Relaxed surfaces of IrTi2O6 (Pmma)

Miller indices refer to the conventional cell with roughly a = 6.4 Å, b = 3.0 Å, c = 19.3 Å. A slab's termination, or an adsorbate's site, needn't be the most stable one. Unless it was free, the lattice is the bulk crystal's, which may come from another functional.

A (001) slab (4 Ir, 24 O and 8 Ti atoms), relaxed in RPBE:
36
Lattice="3.0584 0 0 0 6.55 0 0 0 33.7901" pbc="T T F"
O 1.529 4.912 7.342
Ti 0 4.912 8.381
O 0 0.413 8.485
O 0 2.862 8.485
Ti 1.529 1.637 8.837
O 1.529 4.912 9.912
O 1.529 1.637 10.646
Ti 1.529 4.912 11.754
O 0 3.612 11.922
O 0 6.213 11.922
Ti 0 1.637 12.058
O 1.529 1.637 13.233
O 1.529 4.912 13.941
Ir 0 4.912 15.228
O 0 0.343 15.261
Ir 1.529 1.637 15.292
O 0 2.932 15.261
O 1.529 4.912 16.516
O 1.529 1.637 17.274
O 0 3.618 18.529
Ir 1.529 4.912 18.498
O 0 6.207 18.529
Ir 0 1.637 18.562
O 1.529 1.637 19.849
O 1.529 4.912 20.557
Ti 0 4.912 21.733
O 0 0.337 21.868
O 0 2.938 21.868
Ti 1.529 1.637 22.036
O 1.529 4.912 23.144
O 1.529 1.637 23.878
Ti 1.529 4.912 24.953
O 0 3.688 25.305
O 0 6.137 25.305
Ti 0 1.637 25.409
O 1.529 1.637 26.448

A (001) slab with O added as an adsorbate (8 Ir, 49 O and 16 Ti atoms), relaxed in RPBE with the first 58 atoms held:
73
Lattice="6.1169 0 0 0 6.55 0 0 0 33.7901" pbc="T T F"
O 1.529 4.912 6.092
O 4.588 4.912 6.092
Ti 0 4.912 7.131
Ti 3.058 4.912 7.131
O 0 0.413 7.235
O 3.058 0.413 7.235
O 0 2.862 7.235
O 3.058 2.862 7.235
Ti 1.529 1.637 7.587
Ti 4.588 1.637 7.587
O 1.529 4.912 8.662
O 4.588 4.912 8.662
O 1.529 1.637 9.396
O 4.588 1.637 9.396
Ti 1.529 4.912 10.504
Ti 4.588 4.912 10.504
O 0 3.612 10.672
O 3.058 3.612 10.672
O 0 6.213 10.672
O 3.058 6.213 10.672
Ti 0 1.637 10.808
Ti 3.058 1.637 10.808
O 1.529 1.637 11.983
O 4.588 1.637 11.983
O 1.529 4.912 12.691
O 4.588 4.912 12.691
O 0 0.343 14.011
O 3.058 0.343 14.011
Ir 1.529 1.637 14.042
Ir 4.588 1.637 14.042
O 0 2.932 14.011
O 3.058 2.932 14.011
Ir 0 4.912 13.978
Ir 3.058 4.912 13.978
O 1.529 4.912 15.266
O 4.588 4.912 15.266
O 1.529 1.637 16.024
O 4.588 1.637 16.024
Ir 1.529 4.912 17.248
Ir 4.588 4.912 17.248
Ir 0 1.637 17.312
Ir 3.058 1.637 17.312
O 0 3.618 17.279
O 3.058 3.618 17.279
O 0 6.207 17.279
O 3.058 6.207 17.279
O 1.529 1.637 18.599
O 4.588 1.637 18.599
O 1.529 4.912 19.307
O 4.588 4.912 19.307
Ti 0 4.912 20.483
Ti 3.058 4.912 20.483
O 0 0.337 20.618
O 3.058 0.337 20.618
O 0 2.938 20.618
O 3.058 2.938 20.618
Ti 1.529 1.637 20.786
Ti 4.588 1.637 20.786
O 1.539 4.879 21.903
O 4.606 4.913 21.871
O 1.484 1.692 22.634
O 4.575 1.656 22.64
Ti 4.629 5.075 23.649
Ti 1.719 4.893 23.806
O 0.032 6.175 23.922
O 3.23 3.707 24.023
O 3.141 6.175 24.021
O 0.004 3.677 24.139
Ti 0.212 1.508 24.16
Ti 3.285 1.727 24.18
O 1.67 1.558 25.194
O 4.71 1.615 25.229
O 0.766 4.176 25.293

A (001) slab with O added as an adsorbate (8 Ir, 49 O and 16 Ti atoms), relaxed in RPBE with the first 58 atoms held:
73
Lattice="6.1169 0 0 0 6.55 0 0 0 33.7901" pbc="T T F"
O 1.529 4.912 6.092
O 4.588 4.912 6.092
Ti 0 4.912 7.131
Ti 3.058 4.912 7.131
O 0 0.413 7.235
O 3.058 0.413 7.235
O 0 2.862 7.235
O 3.058 2.862 7.235
Ti 1.529 1.637 7.587
Ti 4.588 1.637 7.587
O 1.529 4.912 8.662
O 4.588 4.912 8.662
O 1.529 1.637 9.396
O 4.588 1.637 9.396
Ti 1.529 4.912 10.504
Ti 4.588 4.912 10.504
O 0 3.612 10.672
O 3.058 3.612 10.672
O 0 6.213 10.672
O 3.058 6.213 10.672
Ti 0 1.637 10.808
Ti 3.058 1.637 10.808
O 1.529 1.637 11.983
O 4.588 1.637 11.983
O 1.529 4.912 12.691
O 4.588 4.912 12.691
O 0 0.343 14.011
O 3.058 0.343 14.011
Ir 1.529 1.637 14.042
Ir 4.588 1.637 14.042
O 0 2.932 14.011
O 3.058 2.932 14.011
Ir 0 4.912 13.978
Ir 3.058 4.912 13.978
O 1.529 4.912 15.266
O 4.588 4.912 15.266
O 1.529 1.637 16.024
O 4.588 1.637 16.024
Ir 1.529 4.912 17.248
Ir 4.588 4.912 17.248
Ir 0 1.637 17.312
Ir 3.058 1.637 17.312
O 0 3.618 17.279
O 3.058 3.618 17.279
O 0 6.207 17.279
O 3.058 6.207 17.279
O 1.529 1.637 18.599
O 4.588 1.637 18.599
O 1.529 4.912 19.307
O 4.588 4.912 19.307
Ti 0 4.912 20.483
Ti 3.058 4.912 20.483
O 0 0.337 20.618
O 3.058 0.337 20.618
O 0 2.938 20.618
O 3.058 2.938 20.618
Ti 1.529 1.637 20.786
Ti 4.588 1.637 20.786
O 1.529 4.92 21.849
O 4.588 4.906 21.819
O 1.529 1.633 22.687
O 4.588 1.637 22.661
Ti 4.588 4.87 23.634
Ti 1.529 4.962 23.654
O 3.085 3.695 23.948
O 6.091 3.695 23.948
O 3.08 6.126 23.947
O 6.095 6.126 23.947
Ti 0.011 1.637 24.183
Ti 3.048 1.637 24.183
O 4.588 1.635 25.213
O 1.529 0.923 25.396
O 1.529 2.355 25.39

A (001) slab with O added as an adsorbate (8 Ir, 49 O and 16 Ti atoms), relaxed in RPBE with the first 58 atoms held:
73
Lattice="6.1169 0 0 0 6.55 0 0 0 33.7901" pbc="T T F"
O 1.529 4.912 6.092
O 4.588 4.912 6.092
Ti 0 4.912 7.131
Ti 3.058 4.912 7.131
O 0 0.413 7.235
O 3.058 0.413 7.235
O 0 2.862 7.235
O 3.058 2.862 7.235
Ti 1.529 1.637 7.587
Ti 4.588 1.637 7.587
O 1.529 4.912 8.662
O 4.588 4.912 8.662
O 1.529 1.637 9.396
O 4.588 1.637 9.396
Ti 1.529 4.912 10.504
Ti 4.588 4.912 10.504
O 0 3.612 10.672
O 3.058 3.612 10.672
O 0 6.213 10.672
O 3.058 6.213 10.672
Ti 0 1.637 10.808
Ti 3.058 1.637 10.808
O 1.529 1.637 11.983
O 4.588 1.637 11.983
O 1.529 4.912 12.691
O 4.588 4.912 12.691
O 0 0.343 14.011
O 3.058 0.343 14.011
Ir 1.529 1.637 14.042
Ir 4.588 1.637 14.042
O 0 2.932 14.011
O 3.058 2.932 14.011
Ir 0 4.912 13.978
Ir 3.058 4.912 13.978
O 1.529 4.912 15.266
O 4.588 4.912 15.266
O 1.529 1.637 16.024
O 4.588 1.637 16.024
Ir 1.529 4.912 17.248
Ir 4.588 4.912 17.248
Ir 0 1.637 17.312
Ir 3.058 1.637 17.312
O 0 3.618 17.279
O 3.058 3.618 17.279
O 0 6.207 17.279
O 3.058 6.207 17.279
O 1.529 1.637 18.599
O 4.588 1.637 18.599
O 1.529 4.912 19.307
O 4.588 4.912 19.307
Ti 0 4.912 20.483
Ti 3.058 4.912 20.483
O 0 0.337 20.618
O 3.058 0.337 20.618
O 0 2.938 20.618
O 3.058 2.938 20.618
Ti 1.529 1.637 20.786
Ti 4.588 1.637 20.786
O 1.529 4.912 21.661
O 4.588 4.912 21.821
O 1.529 1.637 22.588
O 4.588 1.637 22.591
Ti 4.588 4.912 23.667
O 3.135 3.652 24.054
O 6.04 3.652 24.054
O 3.135 6.173 24.054
O 6.04 6.173 24.054
Ti 3.063 1.637 24.169
Ti 6.112 1.637 24.169
Ti 1.529 4.912 24.455
O 1.529 1.637 25.175
O 4.588 1.637 25.212
O 1.529 4.912 26.112

A (001) slab with Cl added as an adsorbate (1 Cl, 8 Ir, 48 O and 16 Ti atoms), relaxed in RPBE with the first 58 atoms held:
73
Lattice="6.1169 0 0 0 6.55 0 0 0 33.7901" pbc="T T F"
O 1.529 4.912 6.092
O 4.588 4.912 6.092
Ti 0 4.912 7.131
Ti 3.058 4.912 7.131
O 0 0.413 7.235
O 3.058 0.413 7.235
O 0 2.862 7.235
O 3.058 2.862 7.235
Ti 1.529 1.637 7.587
Ti 4.588 1.637 7.587
O 1.529 4.912 8.662
O 4.588 4.912 8.662
O 1.529 1.637 9.396
O 4.588 1.637 9.396
Ti 1.529 4.912 10.504
Ti 4.588 4.912 10.504
O 0 3.612 10.672
O 3.058 3.612 10.672
O 0 6.213 10.672
O 3.058 6.213 10.672
Ti 0 1.637 10.808
Ti 3.058 1.637 10.808
O 1.529 1.637 11.983
O 4.588 1.637 11.983
O 1.529 4.912 12.691
O 4.588 4.912 12.691
O 0 0.343 14.011
O 3.058 0.343 14.011
Ir 1.529 1.637 14.042
Ir 4.588 1.637 14.042
O 0 2.932 14.011
O 3.058 2.932 14.011
Ir 0 4.912 13.978
Ir 3.058 4.912 13.978
O 1.529 4.912 15.266
O 4.588 4.912 15.266
O 1.529 1.637 16.024
O 4.588 1.637 16.024
Ir 1.529 4.912 17.248
Ir 4.588 4.912 17.248
Ir 0 1.637 17.312
Ir 3.058 1.637 17.312
O 0 3.618 17.279
O 3.058 3.618 17.279
O 0 6.207 17.279
O 3.058 6.207 17.279
O 1.529 1.637 18.599
O 4.588 1.637 18.599
O 1.529 4.912 19.307
O 4.588 4.912 19.307
Ti 0 4.912 20.483
Ti 3.058 4.912 20.483
O 0 0.337 20.618
O 3.058 0.337 20.618
O 0 2.938 20.618
O 3.058 2.938 20.618
Ti 1.529 1.637 20.786
Ti 4.588 1.637 20.786
O 4.596 4.912 21.702
O 1.537 4.912 21.828
O 1.517 1.637 22.597
O 4.562 1.637 22.589
Ti 1.523 4.912 23.648
O 0.097 3.672 24.006
O 3.106 3.675 24.009
O 3.106 6.15 24.009
O 0.097 6.153 24.006
Ti 3.22 1.637 24.148
Ti 0.172 1.637 24.16
Ti 4.572 4.912 24.272
O 1.632 1.637 25.193
O 4.687 1.637 25.174
Cl 4.632 4.912 26.495

A (001) slab (8 Ir, 48 O and 16 Ti atoms), relaxed in RPBE with the first 58 atoms held:
72
Lattice="6.1169 0 0 0 6.55 0 0 0 33.7901" pbc="T T F"
O 1.529 4.912 6.092
O 4.588 4.912 6.092
Ti 0 4.912 7.131
Ti 3.058 4.912 7.131
O 0 0.413 7.235
O 3.058 0.413 7.235
O 0 2.862 7.235
O 3.058 2.862 7.235
Ti 1.529 1.637 7.587
Ti 4.588 1.637 7.587
O 1.529 4.912 8.662
O 4.588 4.912 8.662
O 1.529 1.637 9.396
O 4.588 1.637 9.396
Ti 1.529 4.912 10.504
Ti 4.588 4.912 10.504
O 0 3.612 10.672
O 3.058 3.612 10.672
O 0 6.213 10.672
O 3.058 6.213 10.672
Ti 0 1.637 10.808
Ti 3.058 1.637 10.808
O 1.529 1.637 11.983
O 4.588 1.637 11.983
O 1.529 4.912 12.691
O 4.588 4.912 12.691
O 0 0.343 14.011
O 3.058 0.343 14.011
Ir 1.529 1.637 14.042
Ir 4.588 1.637 14.042
O 0 2.932 14.011
O 3.058 2.932 14.011
Ir 0 4.912 13.978
Ir 3.058 4.912 13.978
O 1.529 4.912 15.266
O 4.588 4.912 15.266
O 1.529 1.637 16.024
O 4.588 1.637 16.024
Ir 1.529 4.912 17.248
Ir 4.588 4.912 17.248
Ir 0 1.637 17.312
Ir 3.058 1.637 17.312
O 0 3.618 17.279
O 3.058 3.618 17.279
O 0 6.207 17.279
O 3.058 6.207 17.279
O 1.529 1.637 18.599
O 4.588 1.637 18.599
O 1.529 4.912 19.307
O 4.588 4.912 19.307
Ti 0 4.912 20.483
Ti 3.058 4.912 20.483
O 0 0.337 20.618
O 3.058 0.337 20.618
O 0 2.938 20.618
O 3.058 2.938 20.618
Ti 1.529 1.637 20.786
Ti 4.588 1.637 20.786
O 1.553 4.912 21.894
O 4.612 4.912 21.894
O 1.492 1.637 22.626
O 4.55 1.637 22.627
Ti 1.576 4.912 23.707
Ti 4.635 4.912 23.707
O 0.079 3.688 24.06
O 3.137 3.688 24.06
O 0.079 6.137 24.06
O 3.137 6.137 24.06
Ti 0.207 1.637 24.177
Ti 3.266 1.637 24.177
O 1.647 1.637 25.222
O 4.706 1.637 25.222
